Relaxed structures from a DFT study of AlCl3 adsorbed on bare RuAl(110)

They can include metastable forms and reference structures, such as a clean host or a free molecule. Learned potentials proposed many of the starting structures, and made any amorphous part.

A slab (33 Al, 3 Cl and 32 Ru atoms), relaxed in r2SCAN+rVV10 with the first 32 atoms held:
68
Lattice="11.9071 0 0 -5.9535 8.4196 0 0 0 27" pbc="T T F"
Al 1.488 0 5
Al 4.465 0 5
Al 7.442 0 5
Al 10.419 0 5
Ru 0 2.105 5
Ru 2.977 2.105 5
Ru 5.954 2.105 5
Ru 8.93 2.105 5
Al -1.488 4.21 5
Al 1.488 4.21 5
Al 4.465 4.21 5
Al 7.442 4.21 5
Ru -2.977 6.315 5
Ru 0 6.315 5
Ru 2.977 6.315 5
Ru 5.954 6.315 5
Ru 0 0 7.105
Ru 2.977 0 7.105
Ru 5.954 0 7.105
Ru 8.93 0 7.105
Al -1.488 2.105 7.105
Al 1.488 2.105 7.105
Al 4.465 2.105 7.105
Al 7.442 2.105 7.105
Ru -2.977 4.21 7.105
Ru 0 4.21 7.105
Ru 2.977 4.21 7.105
Ru 5.954 4.21 7.105
Al -4.465 6.315 7.105
Al -1.488 6.315 7.105
Al 1.488 6.315 7.105
Al 4.465 6.315 7.105
Al 4.464 0 9.202
Al 7.451 -0.001 9.205
Ru 0 2.097 9.193
Ru 2.979 2.103 9.187
Ru 5.95 2.103 9.188
Ru 8.931 2.098 9.194
Al -1.487 4.207 9.174
Al 1.492 4.207 9.198
Al 4.464 4.211 9.179
Al 7.437 4.208 9.198
Ru -2.973 6.315 9.186
Ru -0.003 6.316 9.186
Ru 2.965 6.325 9.185
Ru 5.965 6.324 9.185
Al -4.474 8.417 9.204
Al 4.465 8.416 9.262
Al 4.464 6.322 11.172
Ru 2.954 0.003 11.273
Ru 5.974 0.002 11.274
Al 1.488 2.15 11.267
Al 4.463 2.067 11.291
Al 7.439 2.15 11.268
Al 10.425 2.055 11.254
Ru -2.934 4.211 11.272
Ru -0.039 4.217 11.277
Ru 3.008 4.187 11.29
Ru 5.919 4.187 11.286
Al 1.482 6.275 11.265
Al 7.452 6.268 11.268
Al -1.492 6.356 11.292
Ru -5.883 8.398 11.436
Ru 2.907 8.405 11.44
Al 4.467 7.768 13.418
Cl 0.367 0.347 13.997
Cl 8.577 0.37 13.994
Cl 4.449 5.758 14.221

A slab (33 Al, 3 Cl and 32 Ru atoms), relaxed in r2SCAN+rVV10 with the first 32 atoms held:
68
Lattice="11.9071 0 0 -5.9535 8.4196 0 0 0 27" pbc="T T F"
Al 1.488 0 5
Al 4.465 0 5
Al 7.442 0 5
Al 10.419 0 5
Ru 0 2.105 5
Ru 2.977 2.105 5
Ru 5.954 2.105 5
Ru 8.93 2.105 5
Al -1.488 4.21 5
Al 1.488 4.21 5
Al 4.465 4.21 5
Al 7.442 4.21 5
Ru -2.977 6.315 5
Ru 0 6.315 5
Ru 2.977 6.315 5
Ru 5.954 6.315 5
Ru 0 0 7.105
Ru 2.977 0 7.105
Ru 5.954 0 7.105
Ru 8.93 0 7.105
Al -1.488 2.105 7.105
Al 1.488 2.105 7.105
Al 4.465 2.105 7.105
Al 7.442 2.105 7.105
Ru -2.977 4.21 7.105
Ru 0 4.21 7.105
Ru 2.977 4.21 7.105
Ru 5.954 4.21 7.105
Al -4.465 6.315 7.105
Al -1.488 6.315 7.105
Al 1.488 6.315 7.105
Al 4.465 6.315 7.105
Al 1.485 0.003 9.198
Al 4.464 0.003 9.175
Al 7.447 0.002 9.198
Al 10.42 0 9.179
Ru -0.002 2.107 9.187
Ru 2.977 2.113 9.193
Ru 5.953 2.112 9.194
Ru 8.934 2.107 9.188
Al -1.487 4.21 9.202
Al 1.497 4.212 9.204
Al 7.433 4.211 9.205
Ru -2.974 6.313 9.186
Ru -0.003 6.315 9.186
Ru 2.966 6.305 9.186
Ru 5.965 6.304 9.185
Al 4.465 4.213 9.262
Al 4.466 6.307 11.173
Ru 5.911 0 11.272
Ru 8.965 0.024 11.286
Ru 11.876 0.024 11.289
Al -1.487 2.144 11.291
Al 1.489 2.061 11.267
Al 7.446 2.061 11.268
Al 4.46 2.155 11.253
Ru 0.023 4.208 11.274
Ru 8.91 4.21 11.273
Al -1.485 6.274 11.292
Al -4.459 6.356 11.265
Al 1.478 6.362 11.268
Ru -2.938 8.413 11.277
Ru 2.905 4.231 11.436
Ru 6.024 4.225 11.44
Al 4.463 4.855 13.418
Cl 6.309 3.836 13.992
Cl 2.61 3.852 13.994
Cl 4.475 6.866 14.22

A slab (33 Al, 3 Cl and 32 Ru atoms), relaxed in r2SCAN+rVV10 with the first 32 atoms held:
68
Lattice="11.9071 0 0 -5.9535 8.4196 0 0 0 27" pbc="T T F"
Al 1.488 0 5
Al 4.465 0 5
Al 7.442 0 5
Al 10.419 0 5
Ru 0 2.105 5
Ru 2.977 2.105 5
Ru 5.954 2.105 5
Ru 8.93 2.105 5
Al -1.488 4.21 5
Al 1.488 4.21 5
Al 4.465 4.21 5
Al 7.442 4.21 5
Ru -2.977 6.315 5
Ru 0 6.315 5
Ru 2.977 6.315 5
Ru 5.954 6.315 5
Ru 0 0 7.105
Ru 2.977 0 7.105
Ru 5.954 0 7.105
Ru 8.93 0 7.105
Al -1.488 2.105 7.105
Al 1.488 2.105 7.105
Al 4.465 2.105 7.105
Al 7.442 2.105 7.105
Ru -2.977 4.21 7.105
Ru 0 4.21 7.105
Ru 2.977 4.21 7.105
Ru 5.954 4.21 7.105
Al -4.465 6.315 7.105
Al -1.488 6.315 7.105
Al 1.488 6.315 7.105
Al 4.465 6.315 7.105
Al 1.487 0.003 9.175
Al 4.47 0.002 9.198
Al 7.443 -0.001 9.179
Al 10.415 0.003 9.198
Ru 0 2.113 9.193
Ru 2.976 2.113 9.194
Ru 5.957 2.107 9.188
Ru 8.928 2.107 9.187
Al -1.48 4.212 9.204
Al 4.457 4.211 9.205
Al 7.443 4.21 9.202
Ru -2.98 6.315 9.186
Ru -0.011 6.305 9.186
Ru 2.988 6.304 9.185
Ru 5.957 6.314 9.186
Al 1.489 4.213 9.262
Al 1.489 6.307 11.174
Ru 2.935 0 11.272
Ru 5.989 0.024 11.286
Ru 8.898 0.025 11.288
Al 4.469 2.061 11.268
Al 7.443 2.145 11.291
Al 10.419 2.06 11.267
Al 1.483 2.155 11.254
Ru -2.954 4.208 11.273
Ru 5.933 4.21 11.274
Al 7.445 6.275 11.292
Al -1.498 6.362 11.268
Al 4.471 6.356 11.265
Ru -5.915 8.413 11.277
Ru -0.072 4.231 11.436
Ru 3.047 4.225 11.439
Al 1.482 4.856 13.418
Cl 3.331 3.845 13.995
Cl -0.371 3.855 13.996
Cl 1.492 6.869 14.216

A slab (33 Al, 3 Cl and 32 Ru atoms), relaxed in r2SCAN+rVV10 with the first 32 atoms held:
68
Lattice="11.9071 0 0 -5.9535 8.4196 0 0 0 27" pbc="T T F"
Al 1.488 0 5
Al 4.465 0 5
Al 7.442 0 5
Al 10.419 0 5
Ru 0 2.105 5
Ru 2.977 2.105 5
Ru 5.954 2.105 5
Ru 8.93 2.105 5
Al -1.488 4.21 5
Al 1.488 4.21 5
Al 4.465 4.21 5
Al 7.442 4.21 5
Ru -2.977 6.315 5
Ru 0 6.315 5
Ru 2.977 6.315 5
Ru 5.954 6.315 5
Ru 0 0 7.105
Ru 2.977 0 7.105
Ru 5.954 0 7.105
Ru 8.93 0 7.105
Al -1.488 2.105 7.105
Al 1.488 2.105 7.105
Al 4.465 2.105 7.105
Al 7.442 2.105 7.105
Ru -2.977 4.21 7.105
Ru 0 4.21 7.105
Ru 2.977 4.21 7.105
Ru 5.954 4.21 7.105
Al -4.465 6.315 7.105
Al -1.488 6.315 7.105
Al 1.488 6.315 7.105
Al 4.465 6.315 7.105
Al 7.455 4.211 9.127
Al 1.476 0.012 9.192
Al 10.418 0.014 9.224
Ru -0.004 2.114 9.183
Ru 2.985 2.109 9.2
Ru 5.957 2.093 9.19
Ru 8.924 2.102 9.184
Al -1.497 4.215 9.19
Al 1.498 4.207 9.207
Al 4.456 4.196 9.232
Ru -2.985 6.322 9.199
Ru -0.006 6.311 9.194
Ru 2.994 6.304 9.212
Ru 5.953 6.322 9.204
Al -1.491 8.414 9.183
Al 1.502 8.409 9.191
Al -1.52 2.189 11.248
Ru 2.968 0.021 11.271
Al 7.464 2.025 11.284
Al 1.447 2.09 11.257
Al 4.494 2.093 11.254
Ru -0.019 4.234 11.274
Ru 6.054 4.181 11.304
Ru 8.828 4.226 11.261
Al 4.505 6.197 11.267
Al -1.527 6.31 11.31
Al 1.501 6.326 11.266
Al -4.49 6.38 11.316
Ru -0.003 8.382 11.269
Ru 8.963 0.013 11.355
Ru -0.035 0.058 11.35
Ru 2.918 4.159 11.424
Cl 4.463 7.658 13.196
Al 4.768 4.073 13.348
Cl 2.667 4.581 13.89
Cl 5.679 3.469 15.146

A slab (32 Al and 32 Ru atoms), relaxed in r2SCAN+rVV10 with the first 32 atoms held:
64
Lattice="11.9071 0 0 -5.9535 8.4196 0 0 0 23" pbc="T T F"
Al 1.488 0 5
Al 4.465 0 5
Al 7.442 0 5
Al 10.419 0 5
Ru 0 2.105 5
Ru 2.977 2.105 5
Ru 5.954 2.105 5
Ru 8.93 2.105 5
Al -1.488 4.21 5
Al 1.488 4.21 5
Al 4.465 4.21 5
Al 7.442 4.21 5
Ru -2.977 6.315 5
Ru 0 6.315 5
Ru 2.977 6.315 5
Ru 5.954 6.315 5
Ru 0 0 7.105
Ru 2.977 0 7.105
Ru 5.954 0 7.105
Ru 8.93 0 7.105
Al -1.488 2.105 7.105
Al 1.488 2.105 7.105
Al 4.465 2.105 7.105
Al 7.442 2.105 7.105
Ru -2.977 4.21 7.105
Ru 0 4.21 7.105
Ru 2.977 4.21 7.105
Ru 5.954 4.21 7.105
Al -4.465 6.315 7.105
Al -1.488 6.315 7.105
Al 1.488 6.315 7.105
Al 4.465 6.315 7.105
Al 1.488 0.002 9.19
Al 4.465 0.003 9.187
Al 7.443 0.002 9.19
Al 10.418 0.001 9.189
Ru 0 2.107 9.193
Ru 2.977 2.108 9.193
Ru 5.954 2.108 9.194
Ru 8.931 2.107 9.193
Al -1.488 4.212 9.189
Al 1.488 4.211 9.188
Al 4.465 4.212 9.191
Al 7.441 4.212 9.188
Ru -2.976 6.317 9.193
Ru 0 6.317 9.193
Ru 2.976 6.316 9.193
Ru 5.955 6.316 9.193
Ru -0.003 0.004 11.288
Ru 2.982 0.002 11.288
Ru 5.948 0.006 11.288
Ru 8.934 0.002 11.289
Al -1.49 2.111 11.289
Al 1.491 2.104 11.287
Al 4.463 2.115 11.287
Al 7.442 2.104 11.288
Ru 0.005 4.211 11.288
Ru 2.972 4.215 11.289
Ru 5.958 4.213 11.29
Ru 8.926 4.214 11.287
Al -4.466 6.323 11.287
Al -1.486 6.313 11.288
Al 1.487 6.324 11.288
Al 4.467 6.314 11.286

A slab (33 Al, 3 Cl and 32 Ru atoms), relaxed in rev-vdW-DF2 with the first 32 atoms held:
68
Lattice="11.9714 0 0 -5.9857 8.465 0 0 0 27.1458" pbc="T T F"
Al 1.496 0 5.027
Al 4.489 0 5.027
Al 7.482 0 5.027
Al 10.475 0 5.027
Ru 0 2.116 5.027
Ru 2.993 2.116 5.027
Ru 5.986 2.116 5.027
Ru 8.978 2.116 5.027
Al -1.496 4.233 5.027
Al 1.496 4.233 5.027
Al 4.489 4.233 5.027
Al 7.482 4.233 5.027
Ru -2.993 6.349 5.027
Ru 0 6.349 5.027
Ru 2.993 6.349 5.027
Ru 5.986 6.349 5.027
Ru 0 0 7.143
Ru 2.993 0 7.143
Ru 5.986 0 7.143
Ru 8.978 0 7.143
Al -1.496 2.116 7.143
Al 1.496 2.116 7.143
Al 4.489 2.116 7.143
Al 7.482 2.116 7.143
Ru -2.993 4.233 7.143
Ru 0 4.233 7.143
Ru 2.993 4.233 7.143
Ru 5.986 4.233 7.143
Al -4.489 6.349 7.143
Al -1.496 6.349 7.143
Al 1.496 6.349 7.143
Al 4.489 6.349 7.143
Al 1.494 0.001 9.239
Al 4.488 0 9.215
Al 7.486 0.001 9.239
Ru -0.002 2.119 9.236
Ru 2.994 2.124 9.24
Ru 5.985 2.123 9.241
Ru 8.982 2.12 9.237
Al -1.494 4.232 9.241
Al 1.509 4.234 9.245
Al 7.468 4.233 9.246
Ru -2.991 6.345 9.235
Ru -0.002 6.346 9.236
Ru 2.982 6.337 9.237
Ru 5.997 6.337 9.237
Al 4.49 8.463 9.219
Al 4.49 4.236 9.313
Ru 5.943 -0.001 11.312
Ru 9.009 0.032 11.322
Ru 11.943 0.032 11.325
Al 1.503 2.075 11.348
Al 7.48 2.076 11.349
Al 4.486 2.162 11.328
Ru 0.024 4.232 11.313
Ru 8.958 4.235 11.312
Al 4.489 6.356 11.257
Ru -2.951 8.459 11.317
Al -1.496 2.16 11.38
Al -1.493 6.309 11.377
Al -4.486 6.396 11.351
Al 1.49 6.4 11.355
Ru 2.922 4.255 11.48
Ru 6.055 4.252 11.483
Al 4.489 4.837 13.486
Cl 2.626 3.802 14.046
Cl 6.347 3.79 14.043
Cl 4.5 6.816 14.365

A slab (33 Al, 3 Cl and 32 Ru atoms), relaxed in vdW-DF2 with the first 32 atoms held:
68
Lattice="12.2309 0 0 -6.1155 8.6486 0 0 0 27.7344" pbc="T T F"
Al 1.528 0 5.136
Al 4.586 0 5.136
Al 7.644 0 5.136
Al 10.702 0 5.136
Ru 0 2.162 5.136
Ru 3.058 2.162 5.136
Ru 6.116 2.162 5.136
Ru 9.173 2.162 5.136
Al -1.529 4.324 5.136
Al 1.529 4.324 5.136
Al 4.586 4.324 5.136
Al 7.644 4.324 5.136
Ru -3.058 6.487 5.136
Ru 0 6.487 5.136
Ru 3.058 6.487 5.136
Ru 6.116 6.487 5.136
Ru 0 0 7.298
Ru 3.058 0 7.298
Ru 6.116 0 7.298
Ru 9.173 0 7.298
Al -1.528 2.162 7.298
Al 1.529 2.162 7.298
Al 4.586 2.162 7.298
Al 7.644 2.162 7.298
Ru -3.058 4.324 7.298
Ru 0 4.324 7.298
Ru 3.058 4.324 7.298
Ru 6.116 4.324 7.298
Al -4.586 6.487 7.298
Al -1.528 6.487 7.298
Al 1.529 6.487 7.298
Al 4.586 6.487 7.298
Al 1.526 -0.001 9.435
Al 4.586 -0.001 9.416
Ru -0.002 2.166 9.431
Ru 3.058 2.173 9.437
Ru 6.115 2.173 9.437
Ru 9.176 2.166 9.431
Al -1.527 4.324 9.438
Al 1.545 4.327 9.448
Al 7.628 4.326 9.449
Ru -3.055 6.482 9.431
Ru -0.002 6.483 9.432
Ru 3.049 6.471 9.437
Ru 6.124 6.471 9.437
Al 1.533 8.648 9.436
Al 4.587 8.646 9.418
Al 4.587 4.328 9.52
Al 4.587 6.487 11.505
Ru 9.199 0.028 11.566
Ru 12.208 0.03 11.569
Al 1.538 2.121 11.583
Al 7.641 2.122 11.584
Al -1.529 2.2 11.624
Al 4.583 2.201 11.559
Ru 0.023 4.318 11.559
Ru 9.153 4.323 11.559
Al -1.523 6.443 11.619
Al -4.581 6.53 11.59
Al 1.519 6.533 11.594
Ru -3.021 8.639 11.565
Ru -0.039 8.645 11.561
Ru 6.173 4.349 11.744
Ru 2.999 4.352 11.74
Al 4.584 4.965 13.866
Cl 2.742 3.875 14.457
Cl 6.428 3.873 14.453
Cl 4.589 6.921 14.819

A slab (33 Al, 3 Cl and 32 Ru atoms), relaxed in rev-vdW-DF2 with the first 32 atoms held:
68
Lattice="11.9714 0 0 -5.9857 8.465 0 0 0 27.1458" pbc="T T F"
Al 1.496 0 5.027
Al 4.489 0 5.027
Al 7.482 0 5.027
Al 10.475 0 5.027
Ru 0 2.116 5.027
Ru 2.993 2.116 5.027
Ru 5.986 2.116 5.027
Ru 8.978 2.116 5.027
Al -1.496 4.233 5.027
Al 1.496 4.233 5.027
Al 4.489 4.233 5.027
Al 7.482 4.233 5.027
Ru -2.993 6.349 5.027
Ru 0 6.349 5.027
Ru 2.993 6.349 5.027
Ru 5.986 6.349 5.027
Ru 0 0 7.143
Ru 2.993 0 7.143
Ru 5.986 0 7.143
Ru 8.978 0 7.143
Al -1.496 2.116 7.143
Al 1.496 2.116 7.143
Al 4.489 2.116 7.143
Al 7.482 2.116 7.143
Ru -2.993 4.233 7.143
Ru 0 4.233 7.143
Ru 2.993 4.233 7.143
Ru 5.986 4.233 7.143
Al -4.489 6.349 7.143
Al -1.496 6.349 7.143
Al 1.496 6.349 7.143
Al 4.489 6.349 7.143
Al 1.482 0.01 9.235
Ru -0.001 2.125 9.236
Ru 5.988 2.103 9.245
Ru 8.973 2.113 9.239
Al -1.506 4.236 9.228
Al 1.508 4.232 9.243
Al 7.499 4.232 9.184
Ru -0.004 6.345 9.248
Ru 5.989 6.357 9.247
Al -1.5 8.46 9.225
Al 1.514 8.457 9.237
Al 10.473 0.013 9.266
Ru 3 2.121 9.251
Al 4.47 4.222 9.262
Ru 3.002 6.34 9.253
Ru -3 6.354 9.252
Ru 2.977 0.01 11.309
Al 1.467 2.108 11.349
Al -1.517 2.196 11.329
Ru 6.032 4.198 11.326
Ru -0.011 4.261 11.308
Ru 8.923 4.255 11.311
Al 4.523 6.245 11.318
Ru 0.002 8.448 11.308
Ru 9.012 0.02 11.399
Ru -0.027 0.057 11.39
Al 4.512 2.108 11.358
Al 7.502 2.079 11.393
Ru 2.939 4.205 11.444
Al -1.523 6.356 11.396
Al 1.512 6.366 11.358
Al 7.437 6.372 11.415
Cl 4.502 7.732 13.271
Al 5.206 4.358 13.555
Cl 2.994 4.313 13.955
Cl 6.142 4.462 15.45

A slab (33 Al, 3 Cl and 32 Ru atoms), relaxed in vdW-DF2 with the first 32 atoms held:
68
Lattice="12.2309 0 0 -6.1155 8.6486 0 0 0 27.7344" pbc="T T F"
Al 1.528 0 5.136
Al 4.586 0 5.136
Al 7.644 0 5.136
Al 10.702 0 5.136
Ru 0 2.162 5.136
Ru 3.058 2.162 5.136
Ru 6.116 2.162 5.136
Ru 9.173 2.162 5.136
Al -1.529 4.324 5.136
Al 1.529 4.324 5.136
Al 4.586 4.324 5.136
Al 7.644 4.324 5.136
Ru -3.058 6.487 5.136
Ru 0 6.487 5.136
Ru 3.058 6.487 5.136
Ru 6.116 6.487 5.136
Ru 0 0 7.298
Ru 3.058 0 7.298
Ru 6.116 0 7.298
Ru 9.173 0 7.298
Al -1.528 2.162 7.298
Al 1.529 2.162 7.298
Al 4.586 2.162 7.298
Al 7.644 2.162 7.298
Ru -3.058 4.324 7.298
Ru 0 4.324 7.298
Ru 3.058 4.324 7.298
Ru 6.116 4.324 7.298
Al -4.586 6.487 7.298
Al -1.528 6.487 7.298
Al 1.529 6.487 7.298
Al 4.586 6.487 7.298
Al 1.514 0.009 9.436
Ru 6.118 2.149 9.436
Ru 0 2.17 9.43
Ru 3.065 2.168 9.444
Ru 9.167 2.159 9.434
Al -1.538 4.327 9.425
Al 1.54 4.325 9.44
Al 7.657 4.324 9.383
Ru -3.063 6.49 9.445
Ru -0.003 6.483 9.443
Al -1.534 8.643 9.422
Al 1.55 8.641 9.438
Al 10.698 0.015 9.463
Al 4.57 4.31 9.472
Ru 3.073 6.475 9.461
Ru 6.114 6.495 9.452
Ru 3.051 0.003 11.559
Ru 9.204 0.036 11.639
Ru -0.031 0.066 11.626
Al 1.497 2.14 11.586
Al 4.614 2.147 11.585
Al 7.662 2.115 11.627
Al -1.552 2.252 11.566
Ru 6.158 4.279 11.613
Ru 9.111 4.344 11.559
Ru -0.01 4.35 11.556
Al 4.624 6.353 11.577
Al -1.557 6.482 11.637
Al 1.545 6.501 11.596
Al 7.602 6.511 11.641
Ru -0.005 8.623 11.556
Ru 2.995 4.283 11.684
Cl 4.599 7.806 13.622
Al 5.395 4.419 13.917
Cl 3.178 4.304 14.348
Cl 6.417 4.547 15.787
